Relaxed structures: Ir(001) on ZnTiO3(10−14) (ilmenite structure)

The metal film is strained to fit the substrate, and the learned potential PET-MAD placed it. DFT then relaxed the substrate's upper half and the film's two nearest planes, with the rest of the film rigid.

The interface (64 Ir, 72 O, 24 Ti and 24 Zn atoms), relaxed in r2SCAN+rVV10:
184
Lattice="-6.1524 -4.1839 0 8.5356 -12.5516 0 0 0 28.9851" pbc="T T F"
O 1.733 -12.959 5.5
O -1.112 -8.775 5.5
O -3.957 -4.591 5.5
O 4.179 -14.614 6.19
O 1.334 -10.43 6.19
O 5.176 -9.583 6.198
O -1.511 -6.246 6.19
O 2.331 -5.399 6.198
O -0.514 -1.215 6.198
Ti 0.235 -12.381 6.454
Ti -2.61 -8.197 6.454
Ti -5.455 -4.013 6.454
Zn 3.22 -10.2 6.655
Zn 0.375 -6.016 6.655
Zn -2.47 -1.832 6.655
Ti 2.836 -13.558 6.8
Ti -0.009 -9.374 6.8
Ti -2.854 -5.19 6.8
O 1.765 -15.252 7.012
Zn 5.952 -11.191 7.048
O -1.08 -11.068 7.012
Zn 3.107 -7.007 7.048
O -3.925 -6.884 7.012
Zn 0.262 -2.823 7.048
O 3.913 -11.952 7.207
O 1.068 -7.768 7.207
O -1.777 -3.585 7.207
O 1.14 -12.768 7.992
O -1.706 -8.584 7.992
O -4.551 -4.4 7.992
O 6.056 -13.075 8.17
O 3.211 -8.891 8.17
O 0.366 -4.707 8.17
O 3.368 -13.922 8.869
O 0.523 -9.738 8.869
O -2.322 -5.554 8.869
O 5.48 -10.578 8.982
O 2.635 -6.394 8.982
O -0.21 -2.211 8.982
Ti 4.355 -12.375 9.166
Ti 1.51 -8.191 9.166
Ti -1.335 -4.007 9.166
Zn 1.309 -14.439 9.307
Zn -1.536 -10.255 9.307
Zn -4.381 -6.072 9.307
Zn 1.179 -11.495 9.562
Zn -1.666 -7.312 9.562
Zn -4.511 -3.128 9.562
Ti 4.204 -9.401 9.673
Ti 1.358 -5.218 9.673
Ti -1.487 -1.034 9.673
O 3.127 -11.167 9.889
O 0.282 -6.983 9.889
O -2.563 -2.799 9.889
O 8.076 -12.04 9.955
O 5.231 -7.856 9.955
O 2.385 -3.672 9.955
O 5.403 -12.805 10.688
O 2.558 -8.621 10.688
O -0.287 -4.438 10.688
O 1.287 -13.233 10.92
O -1.564 -9.054 10.92
O -4.414 -4.837 10.934
O 4.797 -9.834 11.596
O 1.918 -5.644 11.612
O -0.929 -1.462 11.633
O 3.56 -14.891 11.681
O 0.675 -10.725 11.661
O -2.136 -6.517 11.656
Ti -0.344 -12.466 11.941
Zn 2.626 -10.425 11.884
Ti -3.198 -8.279 11.927
Zn -0.186 -6.221 11.953
Ti -6.021 -4.133 11.967
Zn -3.016 -2.059 11.986
Zn 5.487 -11.579 12.263
Zn 2.612 -7.381 12.287
Zn -0.233 -3.23 12.304
Ti 2.255 -13.798 12.397
Ti -0.637 -9.601 12.449
Ti -3.419 -5.41 12.425
O 1.692 -2.897 12.529
O 3.239 -12.17 12.691
O 7.402 -11.298 12.655
O 0.439 -7.993 12.705
O 4.546 -7.134 12.652
O -2.352 -3.826 12.672
O 2.728 -9.195 13.441
O -2.172 -8.72 13.421
O 0.64 -12.958 13.486
O -5.066 -4.561 13.5
O 5.495 -13.354 13.584
O -0.2 -5.012 13.564
O 5.013 -10.886 14.314
O 2.152 -6.625 14.337
O 2.834 -14.146 14.388
O 0.023 -9.99 14.368
O -2.874 -5.761 14.373
O -0.667 -2.41 14.429
Ti 3.885 -12.587 14.463
Ti 0.982 -8.397 14.515
Ti -1.806 -4.234 14.544
Zn 6.904 -10.383 14.901
Ti 3.696 -9.692 14.89
Ti 0.946 -5.372 15.01
O 1.832 -3.854 15.042
Ti 6.546 -13.891 15.085
Zn -2.305 -7.595 15.091
O -3.036 -2.988 15.13
Zn 3.509 -15.876 15.195
Zn 0.628 -11.704 15.155
Zn 1.216 -1.939 15.168
Zn 3.926 -6.478 15.337
O 2.647 -11.336 15.381
O 7.396 -12.228 15.495
O 4.878 -8.33 15.479
O -0.221 -7.385 15.47
O 2.273 -8.772 15.811
O 4.74 -13.02 16.112
O -0.801 -4.844 16.086
Ir 2.061 -11.161 17.536
Ir 5.151 -8.981 17.525
Ir 4.185 -14.273 17.632
Ir 1.56 -13.709 17.612
Ir 7.333 -12.132 17.566
Ir 4.697 -11.563 17.638
Ir -0.134 -7.886 17.571
Ir 3.036 -5.82 17.649
Ir -2.248 -4.801 17.634
Ir -4.789 -4.298 17.628
Ir -0.527 -10.524 17.656
Ir 2.504 -8.446 17.706
Ir -2.685 -7.41 17.695
Ir 0.486 -5.296 17.654
Ir 0.88 -2.664 17.697
Ir -1.713 -2.174 17.711
Ir 2.65 -15.244 19.502
Ir 5.746 -13.152 19.538
Ir 3.125 -12.647 19.537
Ir 0.537 -12.098 19.504
Ir 6.201 -10.539 19.498
Ir 3.615 -10.04 19.507
Ir 1 -9.497 19.528
Ir -1.583 -8.977 19.53
Ir 4.07 -7.418 19.523
Ir 1.463 -6.873 19.519
Ir -3.712 -5.838 19.548
Ir -3.272 -3.227 19.53
Ir -0.194 -1.122 19.535
Ir -1.132 -6.37 19.566
Ir 1.925 -4.265 19.552
Ir -0.667 -3.745 19.559
Ir 4.2 -14.209 21.499
Ir 1.595 -13.686 21.499
Ir 7.276 -12.117 21.499
Ir 4.671 -11.594 21.499
Ir 2.066 -11.071 21.499
Ir -0.539 -10.548 21.499
Ir 5.142 -8.979 21.499
Ir 2.537 -8.456 21.499
Ir -0.068 -7.933 21.499
Ir -2.673 -7.41 21.499
Ir 3.008 -5.841 21.499
Ir 0.403 -5.318 21.499
Ir -2.202 -4.795 21.499
Ir -4.807 -4.272 21.499
Ir 0.874 -2.704 21.499
Ir -1.731 -2.181 21.499
Ir 2.662 -15.255 23.416
Ir 5.738 -13.163 23.416
Ir 3.133 -12.64 23.416
Ir 0.528 -12.117 23.416
Ir 6.209 -10.548 23.416
Ir 3.604 -10.025 23.416
Ir 0.999 -9.502 23.416
Ir -1.606 -8.979 23.416
Ir 4.075 -7.41 23.416
Ir 1.47 -6.887 23.416
Ir -1.135 -6.364 23.416
Ir -3.74 -5.841 23.416
Ir 1.941 -4.272 23.416
Ir -0.664 -3.749 23.416
Ir -3.269 -3.226 23.416
Ir -0.192 -1.135 23.416

The substrate's slab alone (72 O, 24 Ti and 24 Zn atoms), relaxed in r2SCAN+rVV10:
120
Lattice="-6.1524 -4.1839 0 8.5356 -12.5516 0 0 0 28.9851" pbc="T T F"
O 1.733 -12.959 5.5
O -1.112 -8.775 5.5
O -3.957 -4.591 5.5
O 4.179 -14.614 6.19
O 1.334 -10.43 6.19
O 5.176 -9.583 6.198
O -1.511 -6.246 6.19
O 2.331 -5.399 6.198
O -0.514 -1.215 6.198
Ti 0.235 -12.381 6.454
Ti -2.61 -8.197 6.454
Ti -5.455 -4.013 6.454
Zn 3.22 -10.2 6.655
Zn 0.375 -6.016 6.655
Zn -2.47 -1.832 6.655
Ti 2.836 -13.558 6.8
Ti -0.009 -9.374 6.8
Ti -2.854 -5.19 6.8
O 1.765 -15.252 7.012
Zn 5.952 -11.191 7.048
O -1.08 -11.068 7.012
Zn 3.107 -7.007 7.048
O -3.925 -6.884 7.012
Zn 0.262 -2.823 7.048
O 3.913 -11.952 7.207
O 1.068 -7.768 7.207
O -1.777 -3.585 7.207
O 1.14 -12.768 7.992
O -1.706 -8.584 7.992
O -4.551 -4.4 7.992
O 6.056 -13.075 8.17
O 3.211 -8.891 8.17
O 0.366 -4.707 8.17
O 3.368 -13.922 8.869
O 0.523 -9.738 8.869
O -2.322 -5.554 8.869
O 5.48 -10.578 8.982
O 2.635 -6.394 8.982
O -0.21 -2.211 8.982
Ti 4.355 -12.375 9.166
Ti 1.51 -8.191 9.166
Ti -1.335 -4.007 9.166
Zn 1.309 -14.439 9.307
Zn -1.536 -10.255 9.307
Zn -4.381 -6.072 9.307
Zn 1.179 -11.495 9.562
Zn -1.666 -7.312 9.562
Zn -4.511 -3.128 9.562
Ti 4.204 -9.401 9.673
Ti 1.358 -5.218 9.673
Ti -1.487 -1.034 9.673
O 3.127 -11.167 9.889
O 0.282 -6.983 9.889
O -2.563 -2.799 9.889
O 8.076 -12.04 9.955
O 5.231 -7.856 9.955
O 2.385 -3.672 9.955
O 5.403 -12.805 10.688
O 2.558 -8.621 10.688
O -0.287 -4.438 10.688
O 1.295 -13.194 10.913
O -1.551 -9.01 10.913
O -4.396 -4.826 10.913
O 4.767 -9.815 11.619
O 1.922 -5.631 11.619
O -0.923 -1.447 11.619
O 3.556 -14.861 11.696
O 0.711 -10.677 11.696
O -2.135 -6.493 11.696
Ti 2.484 -16.633 11.91
Ti -0.361 -12.449 11.91
Ti -3.207 -8.265 11.91
Zn 5.505 -14.54 12.02
Zn 2.66 -10.356 12.02
Zn -0.185 -6.172 12.02
Zn 5.378 -11.601 12.266
Zn 2.533 -7.417 12.266
Zn -0.312 -3.233 12.266
Ti 2.335 -13.655 12.426
Ti -0.51 -9.471 12.426
Ti -3.355 -5.287 12.426
O 7.356 -11.268 12.594
O 4.511 -7.084 12.594
O 1.665 -2.9 12.594
O 3.324 -12.106 12.718
O 0.479 -7.922 12.718
O -2.367 -3.739 12.718
O 0.623 -12.957 13.418
O -2.222 -8.773 13.418
O -5.067 -4.59 13.418
O 5.548 -13.264 13.589
O 2.703 -9.08 13.589
O -0.142 -4.896 13.589
O 2.772 -14.077 14.378
O -0.073 -9.893 14.378
O -2.918 -5.71 14.378
Zn 6.883 -10.657 14.531
Zn 4.038 -6.473 14.531
Zn 1.193 -2.289 14.531
O 4.92 -10.777 14.578
O 2.074 -6.593 14.578
O -0.771 -2.41 14.579
Ti 3.85 -12.469 14.785
Ti 1.005 -8.286 14.785
Ti -1.84 -4.102 14.785
Zn 3.463 -15.832 14.933
Zn 0.617 -11.648 14.933
Zn -2.228 -7.464 14.933
Ti 6.451 -13.649 15.129
Ti 3.605 -9.465 15.129
Ti 0.76 -5.281 15.129
O 7.66 -12.262 15.386
O 2.504 -11.418 15.395
O 4.815 -8.078 15.386
O -0.341 -7.234 15.395
O 1.97 -3.894 15.386
O -3.187 -3.051 15.395
O 4.952 -13.073 16.084
O 2.107 -8.889 16.084
O -0.738 -4.705 16.084

The strained film alone (64 Ir atoms), relaxed in r2SCAN+rVV10:
64
Lattice="-6.1524 -4.1839 0 8.5356 -12.5516 0 0 0 28.9851" pbc="T T F"
Ir 1.873 -15.717 18.303
Ir 4.949 -13.626 18.303
Ir 2.344 -13.102 18.303
Ir -0.261 -12.58 18.303
Ir 5.42 -11.011 18.303
Ir 2.815 -10.488 18.303
Ir 0.21 -9.965 18.303
Ir -2.395 -9.442 18.303
Ir 3.286 -7.873 18.303
Ir 0.681 -7.35 18.303
Ir -1.924 -6.827 18.303
Ir -4.529 -6.304 18.303
Ir 1.153 -4.735 18.303
Ir -1.452 -4.212 18.303
Ir -4.057 -3.689 18.303
Ir -0.981 -1.597 18.303
Ir 3.412 -14.672 20.172
Ir 0.807 -14.149 20.172
Ir 6.488 -12.58 20.172
Ir 3.883 -12.057 20.172
Ir 1.278 -11.534 20.172
Ir -1.327 -11.011 20.172
Ir 4.354 -9.442 20.172
Ir 1.749 -8.919 20.172
Ir -0.856 -8.396 20.172
Ir -3.461 -7.873 20.172
Ir 2.22 -6.304 20.172
Ir -0.385 -5.781 20.172
Ir -2.99 -5.258 20.172
Ir -5.595 -4.735 20.172
Ir 0.086 -3.166 20.172
Ir -2.519 -2.643 20.172
Ir 1.874 -15.717 22.141
Ir 4.95 -13.625 22.141
Ir 2.345 -13.102 22.141
Ir -0.26 -12.579 22.141
Ir 5.421 -11.01 22.141
Ir 2.816 -10.487 22.141
Ir 0.211 -9.964 22.141
Ir -2.394 -9.441 22.141
Ir 3.287 -7.873 22.141
Ir 0.682 -7.35 22.141
Ir -1.923 -6.826 22.141
Ir -4.528 -6.303 22.141
Ir 1.153 -4.735 22.141
Ir -1.452 -4.212 22.141
Ir -4.057 -3.689 22.141
Ir -0.981 -1.597 22.141
Ir 3.412 -14.671 24.058
Ir 0.807 -14.148 24.058
Ir 6.488 -12.579 24.058
Ir 3.883 -12.056 24.058
Ir 1.278 -11.533 24.058
Ir -1.327 -11.01 24.058
Ir 4.354 -9.441 24.058
Ir 1.749 -8.918 24.058
Ir -0.856 -8.395 24.058
Ir -3.461 -7.872 24.058
Ir 2.22 -6.304 24.058
Ir -0.385 -5.781 24.058
Ir -2.99 -5.257 24.058
Ir -5.595 -4.735 24.058
Ir 0.086 -3.166 24.058
Ir -2.519 -2.643 24.058
